Relaxed structures: Im-3m V(100) on P21/c As2Se3(010)

6 cells of V(100) on 1 of As2Se3(010), with [01-1] along [100]; the film is strained by +2.2% and −4.1% in the plane and +1.3% along its normal. The learned potential PET-MAD placed the film on the substrate, for up to three pairs of terminations. DFT then relaxed up to 6 Å on each side of the interface, with the rest of the substrate held and the rest of the film rigid, and the same atoms of each slab alone.

The interface (As20Se30V48), relaxed in r2SCAN+rVV10:
98
Lattice="4.3063 0 0 -0.1093 12.1222 0 0 0 48" pbc="T T F"
Se 2.314 10.37 6.501
Se 2.379 4.961 6.657
As 3.853 12.05 7.351
As 3.94 3.297 7.493
Se 0.331 7.639 7.55
Se 2.532 1.573 8.49
As 1.745 9.346 8.584
As 1.745 6.024 8.703
Se 0.171 11.004 9.408
Se 0.216 4.325 9.585
Se 4.123 7.921 11.485
Se 4.177 1.185 11.77
As 2.615 6.195 12.333
As 2.608 2.859 12.551
Se 1.805 10.65 12.597
Se 4.013 4.589 13.558
As 0.4 8.92 13.604
As 0.517 0.134 13.822
Se 1.97 7.246 14.385
Se 2.025 1.86 14.67
Se 2.172 10.262 16.476
Se 2.227 4.877 16.761
As 3.68 11.988 17.324
As 3.797 3.203 17.542
Se 0.184 7.533 17.588
Se 2.391 1.472 18.549
As 1.589 9.264 18.595
As 1.582 5.927 18.814
Se 0.02 10.938 19.376
Se 0.074 4.201 19.661
Se 4.123 7.921 21.467
Se 4.177 1.185 21.752
As 2.615 6.195 22.315
As 2.608 2.859 22.533
Se 1.805 10.65 22.579
Se 4.013 4.589 23.54
As 0.4 8.92 23.586
As 0.517 0.134 23.804
Se 1.97 7.246 24.367
Se 2.025 1.86 24.652
As 1.232 9.235 26.979
As 1.254 5.504 27.058
Se 4.128 11.03 27.208
Se 4.131 3.721 27.317
Se 4.036 7.368 27.414
Se 1.893 1.322 29.697
Se 1.857 5.625 29.839
Se 1.833 9.11 29.837
As 3.967 11.266 29.838
As 4.03 3.489 29.877
V 4.059 1.311 30.989
V 1.879 3.426 31.029
V 1.815 11.325 30.999
V 3.981 9.175 31.149
V 4.004 5.58 31.171
V 1.841 7.367 31.456
V 1.904 1.307 32.475
V 3.965 11.402 32.541
V 4.034 3.335 32.567
V 1.865 5.32 32.688
V 1.831 9.427 32.666
V 4.003 7.376 32.79
V 4.056 1.304 34.013
V 1.883 3.291 34.05
V 1.815 11.445 34.034
V 3.985 9.45 34.135
V 4.018 5.295 34.15
V 1.847 7.375 34.212
V 1.906 1.308 35.586
V 4.041 3.301 35.588
V 3.972 11.439 35.583
V 1.866 5.308 35.666
V 4.003 7.375 35.706
V 1.832 9.438 35.656
V 4.058 1.312 37.102
V 1.887 3.332 37.102
V 4.022 5.352 37.102
V 1.85 7.373 37.102
V 3.985 9.393 37.102
V 1.814 11.413 37.102
V 1.903 1.311 38.646
V 4.038 3.331 38.646
V 1.867 5.351 38.646
V 4.002 7.372 38.646
V 1.831 9.392 38.646
V 3.965 11.413 38.646
V 4.056 1.306 40.152
V 1.885 3.327 40.152
V 4.02 5.347 40.152
V 1.848 7.368 40.152
V 3.983 9.388 40.152
V 1.812 11.408 40.152
V 1.902 1.302 41.514
V 4.037 3.323 41.514
V 1.865 5.343 41.514
V 4 7.363 41.514
V 1.829 9.384 41.514
V 3.964 11.404 41.514

The strained slab of Im-3m V(100) alone (V48), relaxed in r2SCAN+rVV10:
48
Lattice="4.3063 0 0 -0.1093 12.1222 0 0 0 24" pbc="T T F"
V 4.061 1.302 6.913
V 1.889 3.322 6.913
V 4.024 5.343 6.913
V 1.853 7.363 6.913
V 3.988 9.383 6.913
V 1.817 11.404 6.913
V 1.909 1.308 8.234
V 4.043 3.329 8.234
V 1.872 5.349 8.234
V 4.007 7.369 8.234
V 1.836 9.39 8.234
V 3.971 11.41 8.234
V 4.062 1.313 9.736
V 1.891 3.333 9.736
V 4.026 5.354 9.736
V 1.855 7.374 9.736
V 3.99 9.394 9.736
V 1.818 11.415 9.736
V 1.91 1.316 11.273
V 4.045 3.336 11.273
V 1.874 5.356 11.273
V 4.009 7.377 11.273
V 1.837 9.397 11.273
V 3.972 11.418 11.273
V 4.064 1.316 12.731
V 1.892 3.337 12.731
V 4.027 5.357 12.731
V 1.856 7.377 12.731
V 3.991 9.398 12.731
V 1.819 11.418 12.731
V 1.909 1.315 14.274
V 4.044 3.336 14.274
V 1.872 5.356 14.274
V 4.007 7.376 14.274
V 1.836 9.397 14.274
V 3.971 11.417 14.274
V 4.062 1.311 15.78
V 1.89 3.331 15.78
V 4.025 5.352 15.78
V 1.854 7.372 15.78
V 3.989 9.393 15.78
V 1.817 11.413 15.78
V 1.907 1.307 17.142
V 4.042 3.327 17.142
V 1.871 5.348 17.142
V 4.006 7.368 17.142
V 1.834 9.388 17.142
V 3.969 11.409 17.142
